Relaxed surfaces of Ti10Al3Sb3 (Fmm2)

Miller indices refer to the conventional cell with roughly a = 5.2 Å, b = 14.8 Å, c = 14.8 Å. A slab's termination, or an adsorbate's site, needn't be the most stable one. Unless it was free, the lattice is the bulk crystal's, which may come from another functional.

A (100) slab (12 Al, 12 Sb and 40 Ti atoms), relaxed in r2SCAN:
64
Lattice="10.4117 0 0 0.0074 10.4117 0 0 0 25.0581" pbc="T T F"
Al 10.312 5.193 7.445
Ti 5.406 5.147 7.492
Sb 3.479 6.934 8.425
Sb 8.695 8.739 8.448
Sb 1.75 1.683 8.46
Ti 2.226 4.438 8.742
Ti 4.498 2.436 8.812
Ti 9.648 2.923 8.827
Al 7.017 3.466 8.755
Ti 8.067 5.998 8.8
Ti 0.774 7.451 8.833
Ti 7.517 0.843 8.907
Ti 5.993 8.081 8.857
Ti 2.873 9.564 8.956
Al 5.186 0.034 9.833
Ti 5.243 5.179 9.811
Ti 0.065 10.365 9.782
Al 10.374 5.213 9.991
Ti 4.366 8.163 11.149
Ti 2.854 0.756 11.182
Ti 6.016 2.279 11.215
Ti 0.789 2.96 11.208
Ti 2.232 6.068 11.164
Ti 9.633 7.547 11.208
Ti 7.45 9.625 11.18
Sb 3.474 3.526 11.272
Ti 8.147 4.364 11.275
Sb 6.907 6.899 11.319
Al 1.661 8.723 11.263
Sb 8.772 1.646 11.351
Al 5.191 0.019 12.485
Ti 5.284 5.099 12.504
Al 10.401 5.225 12.573
Ti 0.082 10.305 12.554
Sb 1.698 1.693 13.739
Sb 3.57 6.852 13.708
Ti 4.424 2.342 13.85
Al 6.863 3.517 13.796
Ti 0.814 7.485 13.843
Sb 8.684 8.732 13.786
Ti 2.945 9.57 13.783
Ti 7.435 0.862 13.894
Ti 9.568 2.957 13.909
Ti 2.241 4.42 13.878
Ti 8.064 5.962 13.877
Ti 5.998 8.166 13.85
Al 5.165 0.008 15.067
Al 10.396 5.24 15.225
Ti 0.04 10.385 15.247
Ti 5.267 5.159 15.276
Ti 8.075 4.359 16.102
Ti 5.976 2.245 16.225
Ti 0.784 2.875 16.201
Ti 2.315 6.049 16.151
Ti 9.707 7.641 16.246
Ti 4.446 8.129 16.231
Ti 2.858 0.793 16.258
Al 1.815 8.672 16.303
Ti 7.435 9.644 16.316
Sb 8.681 1.729 16.633
Sb 3.485 3.533 16.61
Sb 6.96 6.889 16.598
Ti 0.204 10.353 17.566
Al 5.11 10.399 17.613

A (010) slab (6 Al, 6 Sb and 20 Ti atoms), relaxed in r2SCAN with the first 11 atoms held:
32
Lattice="5.1791 0 0 2.5895 7.3596 0 0 0 27.9508" pbc="T T F"
Ti 2.59 4.694 11.738
Ti 5.179 2.632 11.757
Ti 1.321 0.101 13.236
Ti 3.858 0.101 13.236
Al 2.59 2.428 13.236
Sb 5.179 4.984 13.236
Ti 5.179 2.632 14.715
Ti 2.59 4.694 14.734
Sb 2.59 7.355 15.649
Ti 2.59 1.481 15.784
Ti 5.179 5.824 15.882
Ti 2.59 2.946 7.495
Ti 5.179 4.404 7.501
Sb 2.59 0.004 7.913
Ti 5.179 1.619 8.481
Ti 2.59 5.7 8.481
Al 1.293 3.659 9.654
Al 3.886 3.659 9.654
Ti 5.179 5.882 10.523
Ti 2.59 1.448 10.608
Sb 2.59 7.344 10.792
Al 1.297 3.652 16.956
Al 3.882 3.652 16.956
Ti 2.59 5.831 18
Sb 2.59 0.005 18.125
Ti 5.179 1.488 18.076
Ti 2.59 2.603 19.204
Ti 5.179 4.746 19.161
Ti 1.199 0.055 20.416
Ti 3.981 0.055 20.416
Al 5.179 2.419 20.575
Sb 2.59 4.918 20.693
